Relaxed point defects in Cu2Nb8O21 (C2/m)

Each is one defect in a periodic cell, named by the atoms that it adds and removes. Nearby atoms may have rearranged, and its site needn't be the most stable one. Unless it was free, the lattice is the bulk crystal's, which may come from another functional.

O in place of one Cu atom (Cu5Nb24O64, charge -3), loosely relaxed in r2SCAN:
93
Lattice="-1.8122 0 10.0304 10.5738 0 -0.0021 5.2869 9.6492 -0.001" pbc="T T T"
Cu 5.38 1.617 0.022
Cu 10.71 8.102 0.032
Cu 5.471 4.785 0.061
Nb 8.052 0.169 0.634
Nb 2.569 3.213 0.646
Nb 7.931 6.371 0.615
O 8.172 4.33 1.036
O 2.599 1.16 1.074
O 7.367 2.141 1.137
O 4.553 3.192 1.102
O 11.335 3.409 1.137
O 2.781 5.291 1.064
O 6.041 6.383 1.099
O 9.911 6.478 1.086
O 13.213 7.626 1.083
O 7.979 8.464 1.067
O 11.336 9.603 1.127
O 15.23 9.256 1.229
Nb 7.944 3.204 2.735
Nb 13.285 6.463 2.718
Nb 7.981 9.627 2.722
O 7.982 0.075 2.751
O 2.657 3.21 2.781
O 7.97 6.406 2.752
O 9.546 2.029 2.981
Nb -0.55 0.003 3.127
O 4.232 1.191 3.112
O 6.404 4.41 3.08
O 4.261 5.243 3.132
O 11.705 5.248 3.121
Nb 10.014 6.426 3.139
O 9.541 8.453 3.132
O 1.125 1.183 3.172
Nb 4.693 3.215 3.197
O 9.533 4.425 3.192
O 4.241 7.61 3.243
O 11.706 7.621 3.167
O 6.428 8.427 3.168
Nb 5.97 0.01 3.3
Nb 11.243 3.221 3.318
Nb 5.964 6.425 3.348
O 6.37 2.041 3.353
O 7.997 3.199 4.887
O 2.656 6.389 4.887
O 7.941 9.625 4.878
O 9.656 0.002 5.028
O 4.363 3.3 5.029
O 9.734 6.513 5.023
O 11.387 3.2 5.123
O 6.113 6.389 5.132
O 11.403 9.595 5.115
Nb 2.796 0.007 6.675
O 4.502 1.201 6.668
Nb 8.12 3.217 6.709
Nb 2.823 6.431 6.671
O 9.851 4.441 6.826
O 7.674 5.267 6.78
O 12.948 8.459 6.831
O 2.357 2.031 6.916
O 9.814 2.012 6.889
O 2.365 4.408 6.892
O 4.534 5.221 6.878
Nb 9.351 6.439 6.875
O 4.544 7.605 6.867
O 7.661 7.627 6.864
Nb 4.049 9.636 6.894
O 7.648 1.192 7.024
Nb 4.057 3.2 6.966
O 9.801 8.458 6.952
O 0.829 0.008 7.248
Nb 6.039 0.013 7.279
Nb 0.782 3.23 7.299
O 6.137 3.152 7.277
Nb 6.088 6.397 7.3
O 11.421 6.462 7.276
O 8.146 3.567 8.759
O 2.745 0.022 8.92
O 5.486 1.107 8.896
O 4.203 3.294 8.932
O 6.111 5.236 8.925
O 2.81 6.388 8.916
O 9.517 6.508 8.934
O 6.192 7.57 8.949
O 4.25 9.447 8.9
O 0.752 2.054 8.957
O 0.812 4.398 8.951
O 11.587 8.55 8.966
Nb 0.864 0.006 9.384
Nb 6.377 3.01 9.379
Nb 11.516 6.479 9.396
O 7.531 1.556 10.013
Cu 8.814 4.897 10.015
Cu 3.511 7.95 9.99

O in place of one Nb atom (Cu6Nb23O64, charge -3), loosely relaxed in r2SCAN:
93
Lattice="-1.8122 0 10.0304 10.5738 0 -0.0021 5.2869 9.6492 -0.001" pbc="T T T"
Cu 4.965 1.601 0.035
Cu 11.091 1.457 0.128
Cu 5.222 4.852 0.058
Cu 10.281 8.046 0.12
Nb 13.221 9.646 0.618
Nb 2.588 3.196 0.686
Nb 7.844 6.464 0.66
O 6.042 0.038 1.088
O 8.001 2.054 1.065
O 4.611 3.242 1.128
O 11.24 3.18 1.133
O 7.891 4.384 1.1
O 2.708 5.255 1.113
O 5.958 6.441 1.135
O 9.861 6.372 1.092
O 13.186 7.581 1.074
O 8.006 8.405 1.134
O 15.164 9.58 1.109
O 2.527 1.249 1.155
O 7.927 0.005 2.688
Nb 7.975 3.231 2.744
Nb 7.952 9.636 2.662
O 7.934 6.429 2.833
Nb 13.262 6.412 2.761
O 2.656 3.236 2.857
O 4.274 1.205 3.042
O 9.594 8.459 3.04
O 9.524 2.045 3.12
O 11.653 5.237 3.105
O 6.419 2.033 3.154
Nb 4.704 3.207 3.224
O 6.389 4.404 3.192
O 9.514 4.429 3.155
O 4.249 5.229 3.169
Nb 9.983 6.452 3.194
O 4.197 7.616 3.19
O 11.714 7.611 3.207
O 6.347 8.46 3.161
Nb 5.971 0.005 3.316
Nb 9.939 0.008 3.252
O 1.074 1.171 3.283
Nb 11.237 3.207 3.389
Nb 5.952 6.44 3.381
O 8.114 9.579 4.794
O 9.162 0.07 4.901
O 7.969 3.227 4.896
O 2.617 6.287 4.913
O 9.686 6.471 5.037
O 6.061 0.022 5.113
O 4.463 3.238 5.077
O 11.344 3.282 5.176
O 6.062 6.414 5.167
O 5.977 9.633 6.44
Nb 8.049 9.642 6.62
Nb 8.08 3.205 6.696
Nb 2.761 6.424 6.703
O 7.619 1.217 6.84
O 2.358 2.048 6.754
O 4.454 7.582 6.79
O 12.872 8.409 6.835
O 4.511 1.195 6.9
O 9.775 4.437 6.852
O 7.62 5.237 6.882
Nb 9.289 6.432 6.932
O 7.607 7.595 6.924
O 9.798 8.44 6.877
Nb 4.159 9.622 6.903
O 9.82 2.055 7.02
Nb 4.029 3.182 6.967
O 2.342 4.408 7.038
O 4.49 5.21 6.974
O 6.104 3.214 7.299
O 11.347 6.405 7.31
Nb 11.389 9.646 7.254
Nb 0.766 3.224 7.369
Nb 6.016 6.431 7.354
O 7.09 9.569 8.439
O -1.285 0.115 8.794
O 8.076 3.228 8.941
O 6.11 1.158 8.952
O 1.334 2.305 9.014
O 4.207 3.205 8.982
O 10.964 4.431 9.026
O 6.234 5.237 8.994
O 2.715 6.381 8.969
O 9.381 6.558 8.972
O 5.649 7.474 8.971
O 11.384 8.473 8.957
O 8.345 9.623 9.082
Nb 6.233 3.204 9.4
Nb 11.437 6.434 9.403
Cu 8.867 4.811 9.999
Cu 3.989 8.272 10.016

O in place of one Nb atom (Cu6Nb23O64, charge -5), loosely relaxed in r2SCAN:
93
Lattice="-1.8122 0 10.0304 10.5738 0 -0.0021 5.2869 9.6492 -0.001" pbc="T T T"
Cu 10.667 4.739 -0.003
Cu 5.402 4.894 0.031
Cu 10.295 7.905 0.077
Cu 4.908 1.67 0.197
Nb 7.835 0.002 0.611
Nb 2.606 3.139 0.648
Nb 7.861 6.544 0.631
O 9.767 0.031 1.092
O 5.954 0.09 1.12
O 7.919 2.08 1.062
O 11.264 3.214 1.131
O 7.875 4.423 1.082
O 2.694 5.251 1.095
O 9.851 6.371 1.116
O 5.957 6.474 1.135
O 13.107 7.585 1.056
O 2.612 1.247 1.232
O 4.586 3.305 1.153
O 7.988 8.42 1.222
Nb 2.657 0.009 2.732
O 7.882 0.005 2.717
Nb 7.942 3.254 2.719
Nb 13.234 6.417 2.73
O 7.921 6.43 2.849
O 2.643 3.248 2.867
O 9.474 2.046 3.132
O 6.388 2.054 3.149
O 9.507 4.42 3.086
O 11.643 5.245 3.096
O 4.193 7.625 3.074
Nb 9.925 0.015 3.207
O 1.044 1.192 3.243
O 4.249 1.218 3.156
Nb 4.673 3.226 3.227
O 6.364 4.427 3.167
O 4.23 5.252 3.173
Nb 9.962 6.453 3.184
O 11.681 7.619 3.204
O 6.333 8.476 3.186
O 9.548 8.456 3.19
Nb 5.942 0.016 3.331
Nb 11.21 3.211 3.353
Nb 5.935 6.458 3.369
O 7.927 3.271 4.878
O 2.646 6.367 4.872
O 8.019 9.644 4.915
O 14.648 9.616 4.925
O 9.722 6.249 5.033
O 6.095 0.087 5.117
O 4.481 3.276 5.085
O 11.303 3.31 5.139
O 6.053 6.446 5.156
Nb 8.061 3.191 6.678
Nb 2.79 6.438 6.675
O 9.905 8.349 6.682
O 9.76 2.019 6.759
O 2.311 2.088 6.798
O 7.635 5.235 6.85
O 4.472 7.598 6.816
O 12.87 8.43 6.804
Nb 7.983 9.643 6.768
O 4.473 1.208 6.897
O 7.583 1.202 6.877
O 2.355 4.413 6.874
Nb 9.334 6.42 6.906
O 7.662 7.577 6.9
O 6.04 9.618 6.867
Nb 4.005 3.208 6.955
O 9.771 4.384 7.004
O 4.508 5.232 6.973
Nb 4.095 9.64 6.986
Nb 0.739 3.187 7.349
O 6.093 3.217 7.294
O 11.403 6.378 7.288
Nb 11.318 9.629 7.259
Nb 6.05 6.459 7.352
O 8.749 9.114 8.7
O 3.88 9.598 8.832
O 2.469 0.553 8.863
O 0.418 2.126 8.946
O 8.053 3.16 8.94
O 9.513 6.285 8.937
O 2.79 6.478 8.933
O 5.897 7.574 8.933
O 11.397 8.46 8.937
O 6.033 1.166 8.957
O 4.189 3.318 8.96
O 1.031 4.376 8.988
O 6.255 5.257 8.976
Nb 6.2 3.221 9.392
Nb 11.503 6.412 9.386
Cu 9.146 1.487 10.009
Cu 3.782 8.104 10.025

O in place of one Nb atom (Cu6Nb23O64, charge -4, atomic moments summing to 1 μB), loosely relaxed in r2SCAN:
93
Lattice="-1.8122 0 10.0304 10.5738 0 -0.0021 5.2869 9.6492 -0.001" pbc="T T T"
Cu 10.662 4.735 0.011
Cu 5.405 4.884 0.041
Cu 10.293 7.903 0.04
Cu 4.907 1.678 0.202
Nb 7.84 0.007 0.609
Nb 7.855 6.529 0.64
Nb 2.629 3.155 0.661
O 9.785 0.041 1.085
O 5.958 0.074 1.111
O 7.931 2.077 1.062
O 11.266 3.18 1.12
O 7.875 4.418 1.086
O 13.25 5.258 1.095
O 9.855 6.364 1.11
O 5.953 6.476 1.131
O 13.13 7.593 1.056
O 2.623 1.245 1.223
O 4.595 3.315 1.158
O 8.021 8.41 1.196
Nb 2.667 0.008 2.711
O 7.89 0.009 2.712
Nb 7.946 3.251 2.723
Nb 13.24 6.423 2.733
O 7.921 6.431 2.842
O 2.644 3.25 2.859
O 9.481 2.046 3.136
O 6.388 2.055 3.143
O 9.51 4.419 3.089
O 11.647 5.244 3.107
O 4.2 7.63 3.08
Nb 9.937 0.019 3.195
O 1.054 1.19 3.231
O 4.25 1.218 3.158
Nb 4.678 3.228 3.239
O 6.368 4.429 3.177
O 4.231 5.254 3.173
Nb 9.968 6.452 3.187
O 11.684 7.618 3.198
O 6.342 8.477 3.157
O 9.553 8.456 3.18
Nb 5.947 0.017 3.329
Nb 11.215 3.213 3.361
Nb 5.938 6.459 3.375
O 7.928 3.266 4.879
O 2.648 6.373 4.875
O 8.011 9.644 4.912
O 14.655 9.614 4.923
O 9.706 6.26 5.031
O 6.094 0.083 5.115
O 4.468 3.274 5.091
O 11.304 3.288 5.147
O 6.052 6.464 5.161
Nb 8.052 3.196 6.676
Nb 2.782 6.435 6.675
O 9.896 8.352 6.682
O 9.752 2.015 6.779
O 2.299 2.084 6.839
O 4.466 7.6 6.841
O 12.868 8.432 6.803
Nb 7.977 9.642 6.75
O 4.465 1.208 6.893
O 7.582 1.2 6.871
O 2.344 4.412 6.884
O 7.631 5.239 6.855
Nb 9.329 6.427 6.905
O 7.655 7.584 6.913
O 6.03 9.622 6.87
Nb 3.997 3.206 6.965
O 9.769 4.392 6.999
O 4.501 5.232 6.971
Nb 4.089 9.636 6.956
O 6.09 3.216 7.295
O 11.394 6.383 7.295
Nb 11.312 9.634 7.255
Nb 0.728 3.19 7.356
Nb 6.045 6.449 7.353
O 8.763 9.131 8.702
O 3.862 9.598 8.837
O 2.48 0.536 8.887
O 8.055 3.166 8.941
O 2.784 6.475 8.941
O 5.917 7.57 8.946
O 11.396 8.464 8.937
O 6.037 1.169 8.955
O 0.381 2.132 8.972
O 4.189 3.309 8.966
O 1.004 4.38 8.993
O 6.237 5.252 8.978
O 9.489 6.321 8.953
Nb 6.199 3.217 9.394
Nb 11.496 6.42 9.39
Cu 9.19 1.483 9.971
Cu 3.783 8.062 9.956

Cu in place of one O atom (Cu7Nb24O62, charge +1), loosely relaxed in r2SCAN:
93
Lattice="-1.8122 0 10.0304 10.5738 0 -0.0021 5.2869 9.6492 -0.001" pbc="T T T"
Cu 5.418 4.828 0.008
Cu 10.618 8.048 0.013
Nb 2.567 3.215 0.64
Nb 7.881 6.418 0.649
Nb 13.109 9.634 0.627
Cu 10.341 1.736 0.81
O 2.659 1.17 1.036
O 4.563 3.187 1.047
O 5.98 0.008 1.092
O 8.07 2.043 1.058
O 8.018 4.372 1.071
O 2.727 5.271 1.052
O 6.006 6.414 1.097
O 9.877 6.465 1.088
O 13.183 7.594 1.053
O 7.965 8.471 1.105
O 15.137 9.547 1.07
O 11.234 3.392 1.169
Nb 2.702 0.008 2.746
O 7.945 0.003 2.743
Nb 7.986 3.229 2.743
Nb 13.271 6.436 2.716
O 2.654 3.205 2.775
O 7.952 6.424 2.763
O 1.111 1.194 3.116
O 4.251 1.202 3.098
O 6.404 2.027 3.072
Nb 4.706 3.221 3.133
O 6.404 4.402 3.132
O 4.251 5.229 3.133
O 11.696 5.252 3.128
Nb 10.002 6.445 3.135
O 4.255 7.624 3.093
O 11.689 7.631 3.148
Nb 4.716 9.625 3.148
O 9.543 2.029 3.165
O 9.534 4.427 3.181
O 6.411 8.456 3.162
O 9.528 8.46 3.19
Nb 5.969 6.43 3.349
Nb 5.966 0.005 3.352
Nb 11.26 3.24 3.365
O 2.656 0.072 4.896
O 7.938 3.194 4.865
O 2.698 6.448 4.852
O 4.41 3.177 5.007
O 9.719 6.427 5.028
O 4.392 9.624 4.994
O 6.108 0.045 5.141
O 6.112 6.437 5.135
O 0.846 3.235 5.157
Nb 8.085 3.22 6.647
Nb 2.846 6.441 6.638
Nb 2.805 0.014 6.682
O 2.443 4.425 6.8
O 7.665 5.258 6.827
O 4.548 7.626 6.848
O 12.944 8.455 6.834
O 4.516 1.198 6.881
O 7.675 1.187 6.916
O 9.837 2.005 6.857
Nb 4.088 3.212 6.878
O 9.791 4.407 6.919
O 4.572 5.228 6.895
Nb 9.352 6.447 6.866
O 7.667 7.646 6.902
O 9.822 8.452 6.896
Nb 4.061 9.617 6.856
O 2.354 2.039 7.068
Nb 0.83 3.318 7.219
O 0.838 0.02 7.286
Nb 6.081 0.002 7.28
O 6.135 3.207 7.255
Nb 6.095 6.427 7.284
O 11.433 6.386 7.262
O 2.791 0.024 8.942
Cu 9.881 1.979 8.896
O 8.103 3.198 8.896
O 4.241 3.258 8.941
O 1.057 4.295 8.944
O 6.198 5.259 8.944
O 2.838 6.441 8.892
O 9.531 6.421 8.935
O 11.442 8.475 8.926
O 4.209 9.567 8.909
O 6.048 1.163 8.955
O 6.078 7.584 8.966
Nb 6.213 3.209 9.371
Nb 11.539 6.416 9.362
Nb 6.19 9.606 9.408
Cu 3.174 1.667 9.908
Cu 8.921 4.872 10.001
Cu 3.369 8.026 9.966

Cu in place of one O atom (Cu7Nb24O62, charge +3), loosely relaxed in r2SCAN:
93
Lattice="-1.8122 0 10.0304 10.5738 0 -0.0021 5.2869 9.6492 -0.001" pbc="T T T"
Cu 10.44 1.632 0.017
Cu 5.448 1.642 0.129
Cu 10.747 8.01 0.117
Nb 2.595 3.253 0.603
Nb 7.878 6.407 0.61
Nb 7.776 0.001 0.67
O 2.688 1.181 0.995
O 8.024 8.486 1.028
O 9.827 0.001 1.086
O 7.907 2.039 1.084
O 4.567 3.233 1.072
O 11.301 3.172 1.076
O 7.956 4.372 1.06
O 13.232 5.283 1.07
O 9.854 6.43 1.091
O 6.011 6.488 1.081
O 13.2 7.606 1.083
O 11.164 9.638 1.159
Nb 2.688 0.049 2.599
O 2.652 3.201 2.732
Nb 7.961 3.189 2.739
O 7.933 6.386 2.749
Nb 13.243 6.457 2.741
O 13.184 9.627 2.761
O 9.554 1.99 3.11
O 6.37 4.381 3.082
O 9.538 4.378 3.095
O 4.21 5.237 3.134
O 11.693 5.225 3.132
Nb 9.984 6.356 3.129
O 4.278 7.634 3.079
O 11.585 7.62 3.105
Nb 4.724 9.636 3.094
O 1.172 1.145 3.236
O 4.169 1.167 3.234
O 6.356 1.997 3.151
Nb 4.673 3.216 3.152
Nb 11.257 3.204 3.332
Nb 5.934 6.381 3.3
O 6.484 8.455 3.256
O 9.349 8.449 3.405
Nb 11.224 9.641 3.416
Cu 8.118 7.973 4.848
O 7.944 3.242 4.871
O 13.226 6.498 4.861
O 4.436 3.232 5.013
O 9.653 6.381 5.022
O 14.849 9.638 4.962
O 11.369 3.234 5.122
O 6.119 6.384 5.105
O 11.404 9.616 5.191
Nb 2.815 6.449 6.65
O 2.37 1.993 6.722
Nb 8.091 3.238 6.661
O 7.62 7.737 6.663
Nb 9.344 0.022 6.792
O 4.519 5.252 6.847
O 4.537 1.193 6.851
O 7.661 1.216 6.9
O 9.807 2.019 6.889
Nb 4.067 3.223 6.877
O 2.378 4.405 6.882
O 9.811 4.411 6.871
O 7.682 5.305 6.945
Nb 9.392 6.423 6.936
O 4.54 7.656 6.877
O 12.964 8.468 6.909
O 9.811 8.464 6.962
Nb 2.868 0.064 7.056
O 0.814 0.031 7.27
Nb 6.124 0.002 7.318
Nb 0.789 3.231 7.251
O 6.119 3.246 7.259
Nb 6.05 6.416 7.252
O 11.414 6.439 7.263
O 0.909 2.056 8.904
O 4.168 3.163 8.913
O 8.057 3.247 8.924
O 11.327 4.404 8.922
O 5.978 5.266 8.938
O 2.804 6.417 8.913
O 6.249 7.599 8.9
O 8.112 9.644 8.935
O 6.077 1.169 8.956
O 9.467 6.473 8.956
O 11.438 8.484 8.973
O 4.151 9.646 8.966
Nb 0.743 0 9.345
Nb 6.182 3.222 9.371
Nb 11.514 6.434 9.385
Cu 3.419 4.819 10.001
Cu 8.76 4.824 10.017
Cu 3.422 8.035 10.023

Cu in place of one O atom (Cu7Nb24O62, charge -1), loosely relaxed in r2SCAN:
93
Lattice="-1.8122 0 10.0304 10.5738 0 -0.0021 5.2869 9.6492 -0.001" pbc="T T T"
Cu 10.666 8.061 0.021
Nb 2.547 3.197 0.604
Nb 7.91 6.447 0.635
Nb 13.113 9.627 0.619
Cu 10.348 1.73 0.852
O 13.186 7.582 1.049
O 5.98 0.006 1.1
O 2.627 1.183 1.066
O 8.034 2.049 1.058
O 4.553 3.201 1.057
O 8.034 4.381 1.078
O 2.721 5.261 1.053
O 6.011 6.426 1.1
O 9.883 6.466 1.094
O 7.992 8.494 1.093
O 15.126 9.551 1.064
O 11.206 3.407 1.194
O 7.948 0.002 2.743
Nb 7.992 3.23 2.749
Nb 13.272 6.427 2.713
Nb 2.698 0.01 2.755
O 2.643 3.207 2.771
O 7.959 6.441 2.764
O 4.253 1.202 3.107
O 6.416 2.027 3.081
Nb 4.711 3.223 3.091
O 6.408 4.407 3.139
O 4.26 5.239 3.115
O 11.698 5.256 3.139
O 4.248 7.622 3.097
O 6.403 8.455 3.129
O 1.115 1.191 3.157
O 9.542 2.035 3.157
O 9.531 4.436 3.221
Nb 10.003 6.45 3.151
O 11.701 7.634 3.155
O 9.544 8.466 3.178
Nb 4.708 9.625 3.158
Nb 5.969 0.006 3.342
Nb 5.967 6.434 3.331
Nb 11.265 3.244 3.373
O 2.666 0.011 4.89
O 7.936 3.178 4.878
O 2.707 6.422 4.853
O 4.328 3.209 4.977
O 9.74 6.44 5.036
O 4.403 9.637 4.999
O 6.116 0.036 5.133
O 6.102 6.459 5.123
O 0.842 3.229 5.175
Nb 2.846 6.417 6.644
Nb 2.825 0.002 6.69
Nb 8.09 3.219 6.664
O 4.548 1.189 6.843
Nb 4.107 3.204 6.839
O 2.432 4.42 6.827
O 7.645 5.243 6.802
O 12.937 8.438 6.798
O 7.669 1.181 6.933
O 9.823 2.004 6.858
O 4.576 5.222 6.896
Nb 9.354 6.412 6.881
O 4.542 7.614 6.853
O 7.677 7.627 6.893
O 9.833 8.436 6.915
Nb 4.056 9.611 6.865
O 2.399 2.014 7.021
O 9.782 4.401 6.955
Nb 0.847 3.252 7.246
O 0.843 0.034 7.272
O 6.127 3.201 7.252
Nb 6.099 6.445 7.285
O 11.432 6.38 7.264
Nb 11.375 9.63 7.277
O 2.808 0.001 8.913
Cu 9.796 1.995 8.904
O 8.069 3.197 8.903
O 4.204 3.261 8.941
O 1.035 4.32 8.942
O 6.207 5.267 8.945
O 9.515 6.442 8.95
O 2.843 6.458 8.896
O 11.486 8.464 8.926
O 4.211 9.558 8.91
O 6.014 1.154 8.956
O 6.106 7.603 8.959
Nb 0.9 0.04 9.404
Nb 6.173 3.21 9.38
Nb 11.543 6.392 9.36
Cu 3.103 1.704 9.822
Cu 3.651 4.844 10.028
Cu 8.926 4.876 10.017
Cu 3.452 8.028 9.985

Cu in place of one O atom (Cu7Nb24O62, charge +2, atomic moments summing to 0.9 μB), loosely relaxed in r2SCAN:
93
Lattice="-1.8122 0 10.0304 10.5738 0 -0.0021 5.2869 9.6492 -0.001" pbc="T T T"
Cu 10.439 1.635 0.004
Cu 5.431 1.638 0.127
Cu 10.723 8.014 0.113
Nb 2.59 3.233 0.608
Nb 7.88 6.423 0.616
Nb 7.782 -0.001 0.663
O 9.809 0.003 1.046
O 2.702 1.186 0.991
O 8.051 8.479 1.019
O 7.893 2.045 1.074
O 4.573 3.243 1.072
O 11.295 3.177 1.077
O 7.962 4.376 1.059
O 13.23 5.276 1.068
O 9.862 6.419 1.093
O 6.011 6.485 1.082
O 13.196 7.599 1.074
O 11.168 9.635 1.158
Nb 2.671 0.036 2.63
O 2.653 3.193 2.733
Nb 7.964 3.195 2.733
O 7.936 6.397 2.749
Nb 13.248 6.447 2.734
O 13.191 9.627 2.748
O 9.548 1.994 3.092
Nb 4.679 3.198 3.144
O 6.373 4.383 3.084
O 9.539 4.382 3.101
O 4.212 5.233 3.132
O 11.696 5.222 3.134
Nb 9.991 6.367 3.13
O 4.278 7.63 3.067
O 11.604 7.616 3.106
Nb 4.73 9.636 3.074
O 4.2 1.169 3.244
O 6.372 1.999 3.155
O 1.159 1.154 3.281
Nb 11.254 3.194 3.339
Nb 5.934 6.385 3.308
O 6.479 8.445 3.299
O 9.395 8.448 3.421
Nb 11.217 9.638 3.409
O 7.95 3.246 4.872
O 13.232 6.49 4.862
Cu 8.122 8.015 4.865
O 4.432 3.25 5.011
O 9.647 6.375 5.022
O 14.914 9.634 4.975
O 11.357 3.248 5.129
O 6.112 6.373 5.113
O 11.416 9.616 5.19
O 2.365 2 6.717
Nb 8.088 3.235 6.662
Nb 2.812 6.45 6.652
O 7.617 7.726 6.677
Nb 9.348 0.021 6.781
O 4.531 1.195 6.84
O 7.655 1.219 6.892
O 9.803 2.023 6.901
Nb 4.062 3.223 6.869
O 2.374 4.407 6.884
O 9.804 4.413 6.878
O 4.512 5.252 6.857
O 7.676 5.3 6.943
Nb 9.383 6.427 6.933
O 4.536 7.65 6.886
O 12.961 8.465 6.903
Nb 2.855 0.067 7.047
O 9.806 8.463 6.955
O 0.82 0.032 7.275
Nb 6.121 0.001 7.307
Nb 0.785 3.233 7.254
O 6.114 3.248 7.256
Nb 6.047 6.415 7.257
O 11.409 6.436 7.26
O 6.063 1.171 8.945
O 0.917 2.056 8.9
O 4.164 3.169 8.91
O 8.05 3.248 8.923
O 11.323 4.399 8.925
O 5.981 5.269 8.942
O 2.799 6.418 8.912
O 6.25 7.598 8.896
O 8.122 9.643 8.932
O 9.464 6.469 8.953
O 11.425 8.479 8.963
O 4.153 9.644 8.961
Nb 0.739 0.001 9.359
Nb 6.172 3.224 9.371
Nb 11.506 6.432 9.384
Cu 3.405 4.822 10.003
Cu 8.755 4.822 10.023
Cu 3.437 8.035 10.016

Cu in place of one Nb atom (Cu7Nb23O63, charge -4), loosely relaxed in r2SCAN:
93
Lattice="-1.8122 0 10.0304 10.5738 0 -0.0021 5.2869 9.6492 -0.001" pbc="T T T"
Cu 10.799 1.568 0.032
Cu 5.306 4.826 0.036
Cu 10.581 4.822 0.008
Cu 5.469 8.079 0.003
Nb 7.869 0.001 0.622
Nb 2.59 3.128 0.66
Nb 7.866 6.525 0.655
O 6.006 0.005 1.088
O 7.96 2.07 1.066
O 4.595 3.192 1.083
O 11.26 3.208 1.119
O 7.926 4.411 1.089
O 2.7 5.239 1.093
O 5.966 6.438 1.122
O 9.875 6.462 1.079
O 13.198 7.579 1.068
O 15.114 9.644 1.12
O 2.623 1.217 1.19
O 7.937 8.435 1.184
O 7.92 0.003 2.722
Nb 7.98 3.243 2.729
Nb 13.269 6.409 2.73
Nb 7.968 9.648 2.734
O 2.658 3.225 2.82
O 7.939 6.433 2.816
O 4.285 1.205 3.114
O 9.516 2.043 3.134
O 9.535 4.426 3.113
O 4.257 5.235 3.141
O 11.677 5.235 3.116
O 4.218 7.62 3.129
O 9.58 8.455 3.118
Nb 9.961 0.006 3.212
O 1.077 1.183 3.241
O 6.425 2.036 3.152
Nb 4.712 3.204 3.159
O 6.394 4.41 3.157
Nb 9.999 6.455 3.151
O 11.715 7.608 3.185
O 6.358 8.464 3.209
Nb 5.972 0.001 3.321
Nb 11.242 3.208 3.364
Nb 5.957 6.445 3.368
O 7.968 3.261 4.887
O 2.669 6.358 4.892
O 8.078 9.631 4.864
O 9.377 0.012 4.953
O 4.431 3.266 5.024
O 9.703 6.387 5.014
O 6.122 0.011 5.112
O 11.369 3.247 5.152
O 6.083 6.426 5.156
Nb 2.791 0.001 6.725
Nb 8.102 3.216 6.687
Nb 2.808 6.428 6.691
O 4.567 1.221 6.831
O 2.397 2.052 6.85
O 9.859 8.418 6.835
O 12.912 8.433 6.847
O 6.075 9.644 6.836
O 7.631 1.216 6.865
O 9.795 2.034 6.898
Nb 4.071 3.214 6.909
O 2.377 4.406 6.943
O 9.81 4.404 6.92
O 4.525 5.236 6.948
O 7.661 5.246 6.89
Nb 9.354 6.426 6.902
O 4.495 7.603 6.857
O 7.68 7.605 6.907
Nb 4.119 9.64 6.961
Nb 6.089 -0.001 7.267
Nb 0.795 3.179 7.349
O 6.124 3.24 7.287
O 11.404 6.403 7.283
Nb 6.08 6.467 7.344
O 8.221 9.643 8.773
O -1.293 0.013 8.881
O 0.852 2.035 8.943
O 8.069 3.213 8.948
O 9.475 6.431 8.95
O 6.005 7.611 8.94
O 6.093 1.172 8.951
O 4.201 3.221 8.953
O 0.776 4.376 8.989
O 6.16 5.276 8.983
O 2.768 6.435 8.951
O 11.386 8.476 8.951
Cu 6.193 9.64 9.232
Nb 6.197 3.23 9.396
Nb 11.467 6.417 9.396
Cu 3.223 1.562 9.94
Cu 8.484 8.095 9.96

Cu in place of one Nb atom (Cu7Nb23O63, charge -3, atomic moments summing to 1 μB), loosely relaxed in r2SCAN:
93
Lattice="-1.8122 0 10.0304 10.5738 0 -0.0021 5.2869 9.6492 -0.001" pbc="T T T"
Cu 10.796 1.575 0.031
Cu 5.311 4.825 0.034
Cu 10.577 4.823 0.007
Cu 5.468 8.068 0
Nb 7.868 0.001 0.634
Nb 2.588 3.134 0.661
Nb 7.871 6.522 0.656
O 6.005 0.006 1.084
O 7.968 2.07 1.07
O 4.591 3.203 1.09
O 11.262 3.216 1.123
O 7.933 4.411 1.091
O 2.699 5.24 1.093
O 5.974 6.433 1.123
O 9.877 6.451 1.086
O 13.208 7.58 1.072
O 15.127 9.645 1.102
O 2.627 1.223 1.173
O 7.945 8.432 1.164
Nb 2.685 0.001 2.698
O 7.925 0.004 2.727
Nb 7.982 3.241 2.733
Nb 13.27 6.41 2.735
O 2.658 3.226 2.819
O 7.942 6.434 2.815
O 4.281 1.202 3.108
O 6.423 2.033 3.149
O 9.522 2.041 3.138
O 9.533 4.428 3.134
O 11.678 5.238 3.127
O 4.226 7.621 3.129
O 9.575 8.459 3.115
Nb 9.972 0.005 3.185
O 1.086 1.181 3.226
Nb 4.712 3.205 3.158
O 6.395 4.408 3.163
O 4.254 5.234 3.158
Nb 10 6.455 3.155
O 11.712 7.613 3.181
O 6.369 8.465 3.193
Nb 5.97 0.002 3.333
Nb 11.245 3.21 3.365
Nb 5.961 6.443 3.368
O 7.96 3.244 4.895
O 2.667 6.381 4.899
O 8.072 9.635 4.857
O 9.405 0.007 4.95
O 4.429 3.235 5.032
O 9.707 6.416 5.026
O 6.111 0.011 5.13
O 11.373 3.244 5.156
O 6.089 6.428 5.159
Nb 8.097 3.214 6.691
Nb 2.806 6.43 6.695
Nb 8.079 9.647 6.679
O 6.078 9.643 6.842
O 4.542 1.204 6.879
O 7.644 1.207 6.893
O 2.385 2.044 6.853
O 9.8 2.029 6.894
Nb 4.064 3.21 6.907
O 2.375 4.406 6.936
O 9.807 4.407 6.91
O 4.523 5.231 6.937
O 7.659 5.245 6.895
Nb 9.349 6.428 6.904
O 4.503 7.608 6.863
O 7.673 7.609 6.894
O 9.836 8.433 6.884
O 12.927 8.443 6.875
Nb 4.104 9.641 6.918
Nb 0.79 3.195 7.332
O 6.12 3.229 7.287
O 11.403 6.412 7.284
Nb 6.076 6.451 7.328
Nb 11.374 9.648 7.284
O 8.054 9.642 8.85
O -1.151 0.009 8.908
O 0.839 2.034 8.931
O 8.064 3.222 8.947
O 6.048 7.615 8.927
O 6.092 1.171 8.959
O 4.197 3.212 8.957
O 0.78 4.371 8.98
O 6.13 5.279 8.975
O 2.77 6.432 8.952
O 9.479 6.427 8.952
O 11.391 8.476 8.959
Cu 6.137 9.648 9.085
Nb 6.192 3.23 9.4
Nb 11.469 6.416 9.401
Cu 3.24 1.568 9.942
Cu 8.507 8.088 9.972
